Relaxed point defects in Pm2Sn2O7 (Fd-3m)

Each is one defect in a periodic cell, named by the atoms that it adds and removes. Nearby atoms may have rearranged, and its site needn't be the most stable one. Unless it was free, the lattice is the bulk crystal's, which may come from another functional.

One interstitial H atom (HO56Pm16Sn16, charge +1), loosely relaxed in r2SCAN+rVV10:
89
Lattice="0 10.5411 0 -10.5411 0 0 0 0 10.5411" pbc="T T T"
Sn -0.013 0.002 0.002
Pm -2.629 2.638 0.002
Sn -5.258 5.252 0.011
Pm -0.016 5.288 0.003
Pm -7.898 7.886 0
Sn -2.625 7.896 0.003
H -7.796 0.483 0.486
O -6.541 3.857 0.917
O -1.323 9.226 0.897
O -7.285 1.081 1.081
O -3.984 1.326 1.322
O -0.882 1.321 1.322
O -9.203 3.533 1.312
O -3.928 4.398 1.334
O -9.219 6.587 1.326
O -6.154 6.555 1.336
O -1.731 6.595 1.322
O -3.958 8.784 1.307
O -9.205 9.657 1.318
O -1.305 3.956 1.754
O -6.595 9.209 1.793
Pm -2.631 0.006 2.637
Sn -10.525 2.632 2.632
Sn -2.605 5.288 2.645
Sn -5.263 7.894 2.647
Pm -0.011 7.899 2.641
Pm -5.121 2.719 2.72
Pm -7.905 5.27 2.657
Sn -7.928 10.46 2.745
O -9.204 1.311 3.533
O -3.939 6.588 3.53
O -6.54 0.915 3.858
O -9.65 3.949 3.95
O -4.368 9.231 3.948
O -1.305 1.753 3.957
O -6.564 3.963 3.965
O -3.494 3.96 3.96
O -1.3 6.17 3.96
O -6.58 7.021 3.972
O -8.843 9.189 4.001
O -1.322 9.231 3.956
O -3.928 1.333 4.396
O -9.199 6.57 4.39
Sn -5.257 0.012 5.254
Pm -0.014 0.005 5.292
Sn -2.606 2.643 5.289
Pm -7.906 2.655 5.274
Sn -10.53 5.275 5.275
Pm -5.272 5.296 5.299
Sn -7.903 7.891 5.296
Pm -2.631 7.909 5.282
O -6.594 9.25 6.13
O -1.3 3.959 6.17
O -9.219 1.327 6.588
O -6.153 1.335 6.555
O -1.732 1.322 6.596
O -3.938 3.529 6.589
O -9.2 4.392 6.571
O -6.988 6.611 6.611
O -3.946 6.602 6.603
O -0.873 6.593 6.595
O -9.208 8.793 6.61
O -3.957 9.662 6.592
O -6.58 3.972 7.023
O -1.312 9.227 7.019
Pm -7.899 0.002 7.886
Sn -2.626 0.003 7.896
Sn -5.263 2.646 7.895
Pm -0.01 2.639 7.898
Sn -7.903 5.295 7.892
Pm -2.63 5.279 7.909
Sn -10.535 7.914 7.915
Pm -5.266 7.91 7.91
O -3.959 1.305 8.785
O -9.208 6.61 8.794
O -1.323 0.894 9.226
O -6.596 1.792 9.208
O -4.368 3.948 9.231
O -8.843 4 9.189
O -1.321 3.953 9.229
O -6.593 6.129 9.249
O -1.312 7.017 9.227
O -9.656 9.236 9.235
O -6.585 9.241 9.241
O -3.504 9.221 9.222
O -9.206 1.317 9.658
O -3.956 6.591 9.661
Sn -7.927 2.744 10.459
Pm -5.153 10.491 10.491

One interstitial H atom (HO112Pm32Sn32, charge -1), relaxed in r2SCAN+rVV10:
177
Lattice="-10.5411 0 10.5411 0 10.5411 10.5411 -10.5411 10.5411 0" pbc="T T T"
Sn 0.001 0 0
Sn -5.271 5.271 0
O -0.888 1.318 1.318
O -3.952 4.382 1.319
O -6.152 6.594 1.312
O -9.217 9.659 1.312
Sn -0.001 2.635 2.636
Pm -7.905 5.265 2.642
Sn -2.635 5.27 2.636
Pm -10.547 7.906 2.642
Sn -5.271 7.906 2.635
Sn -7.905 10.541 2.635
O -3.952 6.587 3.523
O -9.224 11.859 3.523
O -6.557 3.953 3.953
O -3.519 3.952 3.953
O -6.587 7.018 3.953
O -8.794 9.224 3.953
O -11.859 9.255 3.953
O -11.859 12.292 3.953
O -3.953 1.319 4.383
O -9.233 6.579 4.387
Sn -5.271 0 5.271
Pm -7.905 2.642 5.265
Sn -2.635 2.636 5.27
Pm -5.271 5.273 5.273
Sn -0.001 5.269 5.27
Pm -13.17 7.906 5.265
Sn -7.915 7.897 5.269
Pm -2.638 7.906 5.273
Pm -10.539 10.541 5.273
Pm -7.905 13.174 5.273
O -6.587 9.224 6.147
O -11.859 14.493 6.154
O -6.152 1.312 6.594
O -3.952 3.522 6.587
O -9.232 4.386 6.578
O -11.425 6.58 6.578
O -7.015 6.591 6.591
O -3.954 6.589 6.589
O -0.888 6.587 6.587
O -9.221 8.796 6.59
O -14.5 9.66 6.594
O -3.954 9.651 6.59
O -12.289 11.86 6.588
O -9.222 11.858 6.589
O -6.161 11.857 6.59
O -9.225 14.923 6.587
O -6.587 3.953 7.018
O -11.859 9.225 7.018
Pm -10.547 2.642 7.907
Sn -5.271 2.635 7.907
Pm -13.17 5.265 7.907
Sn -7.915 5.268 7.897
Pm -2.638 5.272 7.906
Sn -10.543 7.897 7.897
Pm -5.27 7.905 7.905
Sn 0 7.905 7.906
Sn -13.177 10.541 7.907
Pm -7.906 10.541 7.905
Pm -10.539 13.174 7.907
Sn -7.906 15.811 7.906
O -9.221 6.59 8.796
O -14.5 11.853 8.788
O -3.955 11.857 8.796
O -9.218 17.134 8.787
O -8.794 3.952 9.225
O -6.588 6.147 9.224
O -11.859 7.018 9.225
O -17.13 9.223 9.223
O -14.062 9.223 9.223
O -9.664 9.224 9.224
O -6.589 9.223 9.223
O -3.512 9.223 9.223
O -11.858 11.43 9.223
O -17.129 12.29 9.223
O -6.588 12.299 9.224
O -14.923 14.494 9.223
O -11.859 14.494 9.193
O -8.794 14.493 9.222
O -11.859 17.559 9.222
O -11.859 3.953 9.256
O -9.217 1.312 9.66
O -14.5 6.595 9.66
O -3.955 6.591 9.651
O -9.221 11.857 9.651
Sn -7.905 2.635 10.541
Pm -10.539 5.273 10.541
Sn -13.177 7.906 10.541
Pm -7.906 7.905 10.541
Pm -15.809 10.543 10.544
Pm -5.27 10.541 10.541
Pm -13.169 13.183 10.543
Pm -2.638 13.174 10.541
Pm -10.548 15.805 10.542
Pm -7.909 18.444 10.544
Sn -10.542 10.552 10.552
Sn -7.915 13.178 10.551
Sn -15.801 15.81 10.552
Sn -13.175 18.438 10.551
O -11.858 9.223 11.43
O -17.129 14.493 11.43
O -6.586 14.493 11.429
O -11.859 19.765 11.429
O -9.224 3.523 11.859
O -12.289 6.588 11.86
O -9.222 6.589 11.858
O -6.161 6.591 11.857
O -14.5 8.787 11.853
O -3.955 8.796 11.856
O -9.221 9.651 11.857
O -17.565 11.853 11.853
O -14.494 11.858 11.858
O -11.424 11.871 11.87
O -7.015 11.857 11.857
O -3.954 11.857 11.858
O -9.233 14.06 11.869
O -14.481 14.928 11.87
O -12.292 17.12 11.87
O -9.223 17.129 11.859
O -11.857 14.495 12.142
O -11.859 3.952 12.293
O -17.13 9.223 12.291
O -6.588 9.223 12.299
Pm -7.905 5.272 13.174
Pm -10.539 7.906 13.174
Pm -13.169 10.542 13.184
Pm -2.638 10.541 13.174
Sn -7.915 10.55 13.178
Pm -15.81 13.183 13.184
Sn -10.592 13.232 13.233
Pm -5.271 13.174 13.174
Sn -13.121 15.76 13.233
Sn -15.802 18.438 13.178
O -9.232 11.87 14.061
O -14.483 17.121 14.061
O -11.859 6.154 14.494
O -14.923 9.223 14.494
O -11.859 9.193 14.494
O -8.794 9.222 14.493
O -17.129 11.43 14.494
O -6.587 11.429 14.494
O -11.857 12.137 14.495
O -20.199 14.493 14.494
O -17.161 14.494 14.494
O -14.216 14.496 14.495
H -11.859 14.495 14.504
O -9.5 14.495 14.495
O -11.857 16.854 14.495
O -17.13 17.559 14.494
O -14.924 19.766 14.494
O -9.225 6.587 14.924
O -14.481 11.872 14.928
Sn -7.906 7.906 15.812
Pm -10.548 10.541 15.806
Sn -15.8 10.553 15.81
Sn -13.118 13.235 15.759
Pm -15.811 15.805 15.805
Sn -10.594 15.759 15.76
O -17.129 19.764 16.697
O -11.857 14.496 16.858
O -9.218 8.786 17.135
O -12.292 11.87 17.119
O -9.223 11.858 17.13
O -14.483 14.061 17.119
O -17.566 17.135 17.135
O -14.494 17.129 17.13
O -11.859 9.222 17.559
O -17.13 14.493 17.559
Pm -7.909 10.543 18.444
Sn -13.174 10.551 18.437
Sn -15.801 13.178 18.438
Pm -15.809 18.444 18.444
O -11.859 11.429 19.766
O -14.923 14.494 19.766
O -17.129 16.697 19.764
O -20.197 19.764 19.765

One interstitial H atom (HO112Pm32Sn32, atomic moments summing to 0.7 μB), loosely relaxed in r2SCAN+rVV10:
177
Lattice="-10.5411 0 10.5411 0 10.5411 10.5411 -10.5411 10.5411 0" pbc="T T T"
Sn 0 0 0
Pm -2.635 2.636 0
Sn -5.271 5.27 0
Pm -7.906 7.906 0
O -0.887 1.318 1.318
O -3.953 4.384 1.318
O -6.158 6.589 1.318
O -9.223 9.654 1.318
Pm -2.635 0 2.636
Pm -5.27 2.636 2.636
Sn 0 2.636 2.636
Pm -7.902 5.269 2.638
Sn -2.635 5.27 2.636
Pm -10.543 7.91 2.638
Sn -5.271 7.906 2.635
Sn -7.906 10.541 2.636
O -3.953 6.588 3.522
O -9.223 11.859 3.522
O -6.581 3.954 3.952
O -3.522 3.953 3.953
O -6.588 7.019 3.953
O -11.859 9.231 3.952
O -8.792 9.223 3.952
O -11.859 12.29 3.953
O -3.953 1.318 4.384
O -9.222 6.59 4.384
Sn -5.27 0 5.27
Pm -7.901 2.638 5.269
Sn -2.635 2.636 5.27
Sn -10.537 5.275 5.275
Pm -5.27 5.27 5.27
Sn 0 5.27 5.27
Pm -13.174 7.91 5.269
Sn -7.906 7.905 5.272
Pm -2.635 7.906 5.27
Pm -10.541 10.541 5.27
Sn -5.27 10.542 5.272
Pm -7.906 13.177 5.27
O -6.588 9.223 6.158
O -11.858 14.494 6.157
O -6.158 1.318 6.588
O -3.953 3.522 6.588
O -9.222 4.384 6.589
O -11.428 6.59 6.589
O -7.017 6.589 6.589
O -3.952 6.587 6.589
O -0.887 6.589 6.588
O -9.223 8.794 6.588
O -14.494 9.654 6.589
O -3.953 9.653 6.589
O -12.29 11.859 6.588
O -9.223 11.858 6.589
O -6.159 11.859 6.588
O -9.223 14.925 6.589
O -6.588 3.953 7.019
O -11.859 9.224 7.019
Pm -7.906 0 7.906
Pm -10.543 2.638 7.91
Sn -5.271 2.636 7.906
Pm -13.174 5.268 7.911
Sn -7.906 5.272 7.905
Pm -2.635 5.27 7.906
Pm -15.811 7.906 7.906
Sn -10.54 7.906 7.905
Pm -5.27 7.906 7.906
Sn 0 7.906 7.906
Sn -13.176 10.541 7.906
Pm -7.906 10.541 7.906
Sn -2.636 10.542 7.905
Pm -10.541 13.177 7.906
Sn -5.27 13.175 7.905
Sn -7.906 15.812 7.906
O -9.223 6.589 8.794
O -14.494 11.858 8.793
O -3.953 11.859 8.794
O -9.223 17.13 8.793
O -11.858 3.954 9.23
O -8.792 3.952 9.223
O -6.588 6.158 9.223
O -11.859 7.019 9.223
O -17.129 9.224 9.222
O -14.064 9.223 9.223
O -9.654 9.223 9.224
O -6.588 9.224 9.223
O -3.522 9.223 9.223
O -11.859 11.428 9.223
O -17.129 12.289 9.224
O -6.588 12.29 9.224
O -14.925 14.493 9.224
O -11.859 14.494 9.215
O -8.792 14.494 9.223
O -11.858 17.56 9.224
O -9.223 1.318 9.654
O -14.494 6.589 9.654
O -3.953 6.589 9.653
O -9.223 11.859 9.653
Sn -7.906 2.636 10.541
Pm -10.541 5.27 10.541
Sn -5.27 5.272 10.541
Sn -13.176 7.906 10.541
Pm -7.906 7.906 10.541
Sn -2.636 7.905 10.542
Pm -15.811 10.541 10.541
Sn -10.54 10.541 10.541
Pm -5.271 10.541 10.541
Pm -13.175 13.178 10.536
Sn -7.906 13.176 10.542
Pm -10.543 15.809 10.537
O -11.859 9.223 11.428
O -17.129 14.493 11.428
O -6.588 14.494 11.428
O -11.858 19.764 11.428
O -9.223 3.522 11.859
O -12.29 6.589 11.859
O -9.223 6.588 11.86
O -6.159 6.589 11.859
O -14.494 8.793 11.858
O -3.953 8.794 11.859
O -9.223 9.653 11.859
O -17.56 11.859 11.858
O -14.493 11.859 11.86
O -11.428 11.858 11.858
O -7.017 11.859 11.859
O -3.952 11.858 11.86
O -9.223 14.062 11.858
O -14.495 14.925 11.858
O -12.29 17.13 11.858
O -9.224 17.128 11.86
O -11.859 14.493 12.249
O -11.859 3.953 12.29
O -17.129 9.223 12.289
O -6.588 9.224 12.29
Pm -7.906 5.27 13.177
Pm -10.541 7.906 13.177
Sn -5.27 7.906 13.176
Pm -13.175 10.536 13.178
Sn -7.906 10.542 13.175
Pm -15.817 13.178 13.178
Sn -10.538 13.173 13.173
Sn -13.18 15.815 13.173
O -9.222 11.858 14.063
O -14.495 17.13 14.063
O -11.859 6.157 14.494
O -14.925 9.223 14.494
O -11.859 9.217 14.493
O -8.792 9.223 14.494
O -17.129 11.428 14.493
O -6.588 11.428 14.494
O -11.859 12.248 14.493
O -20.196 14.494 14.494
O -17.137 14.494 14.493
O -14.105 14.493 14.493
H -11.86 14.493 14.495
O -9.614 14.494 14.494
O -11.859 16.739 14.494
O -17.129 17.56 14.495
O -14.925 19.764 14.495
O -9.223 6.589 14.925
O -14.495 11.858 14.924
Sn -7.906 7.906 15.811
Pm -10.543 10.537 15.81
Sn -13.18 13.172 15.815
Pm -15.816 15.809 15.81
O -11.859 14.494 16.739
O -17.129 19.764 16.699
O -9.223 8.793 17.129
O -12.29 11.858 17.13
O -9.224 11.859 17.129
O -14.495 14.063 17.13
O -17.56 17.13 17.13
O -14.493 17.128 17.129
O -11.858 9.224 17.56
O -17.129 14.495 17.56
O -11.858 11.428 19.764
O -14.925 14.494 19.764
O -17.129 16.699 19.764
O -20.194 19.764 19.765

One interstitial H atom (HO56Pm16Sn16, charge +1), relaxed in HSE06:
89
Lattice="0 10.5411 0 -10.5411 0 0 0 0 10.5411" pbc="T T T"
Sn -0.011 0.002 0.002
Pm -2.629 2.642 0.001
Sn -5.26 5.256 0.009
Pm -0.017 5.292 0.005
Pm -7.9 7.885 -0.001
Sn -2.627 7.897 0.003
H -7.792 0.494 0.496
O -6.541 3.857 0.907
O -1.323 9.227 0.894
O -7.286 1.086 1.087
O -3.983 1.327 1.327
O -0.884 1.32 1.321
O -9.203 3.532 1.31
O -3.931 4.396 1.334
O -9.218 6.587 1.327
O -6.154 6.553 1.337
O -1.733 6.595 1.322
O -3.961 8.788 1.303
O -9.207 9.659 1.32
O -1.304 3.957 1.753
O -6.601 9.204 1.791
Pm -2.629 0 2.642
Sn -10.526 2.631 2.632
Sn -2.609 5.287 2.641
Sn -5.266 7.898 2.645
Pm -0.011 7.895 2.639
Pm -5.111 2.728 2.729
Pm -7.905 5.272 2.658
Sn -7.927 10.453 2.748
O -9.203 1.308 3.532
O -3.939 6.59 3.528
O -6.54 0.907 3.858
O -9.648 3.948 3.948
O -4.37 9.231 3.949
O -1.304 1.751 3.958
O -6.561 3.966 3.967
O -3.498 3.957 3.958
O -1.299 6.166 3.956
O -6.577 7.022 3.976
O -8.843 9.188 4.002
O -1.318 9.229 3.955
O -3.931 1.332 4.397
O -9.197 6.568 4.393
Sn -5.26 0.009 5.256
Pm -0.016 0.005 5.293
Sn -2.608 2.641 5.288
Pm -7.905 2.658 5.273
Sn -10.529 5.273 5.274
Pm -5.274 5.299 5.299
Sn -7.902 7.893 5.295
Pm -2.628 7.911 5.277
O -6.595 9.25 6.134
O -1.299 3.956 6.167
O -9.218 1.327 6.587
O -6.153 1.337 6.554
O -1.733 1.321 6.596
O -3.938 3.528 6.591
O -9.197 4.392 6.569
O -6.988 6.613 6.614
O -3.944 6.603 6.603
O -0.875 6.591 6.592
O -9.207 8.793 6.612
O -3.956 9.661 6.593
O -6.577 3.976 7.022
O -1.312 9.228 7.018
Pm -7.901 -0.001 7.886
Sn -2.627 0.003 7.898
Sn -5.266 2.644 7.898
Pm -0.011 2.639 7.896
Sn -7.903 5.295 7.893
Pm -2.627 5.277 7.912
Sn -10.537 7.912 7.912
Pm -5.263 7.907 7.908
O -3.961 1.302 8.788
O -9.207 6.612 8.794
O -1.324 0.893 9.228
O -6.602 1.79 9.204
O -4.37 3.948 9.232
O -8.842 4.002 9.189
O -1.319 3.954 9.231
O -1.312 7.018 9.229
O -9.66 9.234 9.234
O -6.58 9.238 9.239
O -3.509 9.224 9.225
O -6.595 6.133 9.25
O -9.208 1.32 9.659
O -3.956 6.592 9.661
Sn -7.927 2.747 10.454
Pm -5.14 10.484 10.486

One interstitial H atom (HO56Pm16Sn16, atomic moments summing to 0.8 μB), relaxed in HSE06:
89
Lattice="0 10.5411 0 -10.5411 0 0 0 0 10.5411" pbc="T T T"
Pm -2.649 2.635 0.008
Sn -5.274 5.239 0.034
Pm -0.03 5.268 0.014
Pm -7.903 7.872 0.004
Sn -2.632 7.898 0.006
H -7.845 0.639 0.439
O -1.323 9.237 0.88
O -7.292 1.112 1.092
O -6.478 3.92 1.138
O -4 1.319 1.334
O -0.885 1.324 1.315
O -9.2 3.557 1.292
O -3.879 4.398 1.314
O -9.222 6.572 1.331
O -6.149 6.597 1.319
O -1.736 6.614 1.339
O -3.942 8.784 1.322
O -9.226 9.636 1.333
O -1.291 3.967 1.758
O -6.586 9.216 1.783
Pm -2.631 0 2.632
Sn -10.507 2.637 2.615
Sn -2.605 5.287 2.645
Pm -10.539 7.895 2.635
Sn -5.265 7.9 2.645
Pm -5.128 2.733 2.737
Pm -7.898 5.241 2.65
Sn -7.919 10.467 2.717
O -9.201 1.309 3.533
O -3.946 6.58 3.531
O -6.526 0.901 3.841
O -1.293 1.762 3.948
O -9.646 3.957 3.934
O -6.564 3.962 4.02
O -3.501 3.954 3.963
O -1.309 6.164 3.97
O -6.574 7.019 3.98
O -8.82 9.201 3.994
O -4.366 9.22 3.957
O -1.317 9.229 3.953
O -3.908 1.311 4.4
O -9.215 6.591 4.392
Sn -5.259 0.004 5.251
Pm -0.003 0.008 5.286
Sn -2.606 2.634 5.286
Pm -7.909 2.654 5.289
Sn -10.526 5.272 5.27
Pm -5.285 5.294 5.316
Sn -7.902 7.892 5.295
Pm -2.628 7.909 5.277
O -6.589 9.24 6.138
O -1.296 3.949 6.169
O -6.145 1.355 6.506
O -9.163 4.401 6.514
O -9.223 1.321 6.603
O -1.735 1.298 6.573
O -3.94 3.521 6.601
O -6.994 6.596 6.619
O -3.94 6.6 6.602
O -0.875 6.577 6.602
O -9.222 8.788 6.592
O -3.96 9.659 6.598
O -1.319 9.213 7.016
O -6.592 3.949 7.051
Sn -5.269 2.616 7.91
Pm -0.027 2.627 7.916
Sn -7.923 5.274 7.912
Pm -2.639 5.27 7.918
Sn -10.534 7.91 7.912
Pm -5.27 7.891 7.916
Pm -7.896 10.539 7.914
Sn -2.619 10.536 7.897
O -3.895 1.326 8.786
O -9.181 6.655 8.789
O -9.077 4.044 9.118
O -1.293 0.888 9.209
O -6.511 1.557 9.16
O -1.377 3.943 9.238
O -1.317 7.016 9.229
O -9.659 9.242 9.224
O -6.584 9.183 9.237
O -3.517 9.221 9.225
O -4.394 3.925 9.253
O -6.609 6.12 9.266
O -9.167 1.309 9.672
O -3.962 6.577 9.668
Sn -7.856 2.861 10.375
Sn -10.536 0.009 10.54
Pm -5.181 10.498 10.472

One interstitial H atom (HO56Pm16Sn16, charge -1), loosely relaxed in HSE06:
89
Lattice="0 10.5411 0 -10.5411 0 0 0 0 10.5411" pbc="T T T"
Sn -0.002 0.007 0.005
Sn -7.916 2.635 0.005
Pm -2.627 2.644 0
Sn -5.262 5.266 0.005
Pm -0.012 5.259 0
Pm -7.908 7.901 -0.001
Sn -2.635 7.894 0.006
O -6.589 3.951 0.885
O -1.318 9.221 0.886
O -7.022 1.307 1.305
O -3.955 1.316 1.312
O -0.886 1.324 1.324
O -9.235 3.517 1.325
O -3.943 4.384 1.323
O -9.224 6.587 1.314
O -6.155 6.592 1.307
O -1.752 6.574 1.324
O -3.962 8.789 1.305
O -9.218 9.655 1.306
O -1.318 3.951 1.604
O -6.589 9.221 1.757
Sn -7.916 0.008 2.633
Pm -2.629 0.006 2.64
Pm -5.268 2.642 2.642
Pm -7.91 5.257 2.641
Sn -5.262 7.894 2.632
Pm -0.011 7.9 2.643
Sn -0.054 2.686 2.685
Sn -2.583 5.214 2.687
O -9.235 1.325 3.516
O -3.944 6.575 3.516
O -6.587 0.886 3.947
O -1.317 1.6 3.949
O -9.511 3.95 3.949
O -3.671 3.952 3.948
O -1.319 6.301 3.948
O -6.589 7.014 3.949
O -8.796 9.22 3.948
O -4.383 9.222 3.948
O -1.32 9.224 3.949
O -6.589 3.951 3.951
H -1.322 3.95 3.963
O -3.943 1.327 4.381
O -9.235 6.573 4.383
Sn -2.58 2.69 5.211
Sn -0.057 5.213 5.212
Sn -5.261 0.009 5.265
Pm -0.01 0.004 5.261
Pm -7.909 2.641 5.259
Pm -5.266 5.261 5.257
Sn -7.917 7.894 5.265
Pm -2.627 7.901 5.259
O -6.589 9.222 6.139
O -1.318 3.952 6.305
O -9.224 1.318 6.586
O -6.155 1.309 6.59
O -1.751 1.326 6.571
O -3.943 3.518 6.572
O -9.235 4.385 6.573
O -7.022 6.593 6.591
O -3.953 6.586 6.586
O -0.884 6.576 6.573
O -9.217 8.789 6.591
O -3.96 9.655 6.59
O -6.589 3.951 7.013
O -1.318 9.222 7.013
Pm -7.91 0.002 7.896
Sn -2.635 0.009 7.891
Sn -5.261 2.635 7.891
Pm -0.011 2.642 7.9
Sn -7.917 5.267 7.892
Pm -2.628 5.256 7.9
Pm -5.268 7.9 7.898
Sn -0.002 7.894 7.892
O -3.961 1.308 8.786
O -9.218 6.593 8.788
O -1.318 0.886 9.219
O -6.589 1.761 9.218
O -8.797 3.951 9.219
O -4.383 3.952 9.219
O -1.319 3.95 9.222
O -6.588 6.142 9.219
O -1.318 7.014 9.22
O -9.669 9.222 9.219
O -6.589 9.222 9.218
O -3.509 9.221 9.218
O -9.218 1.309 9.654
O -3.962 6.593 9.653
Pm -5.268 0.002 10.54
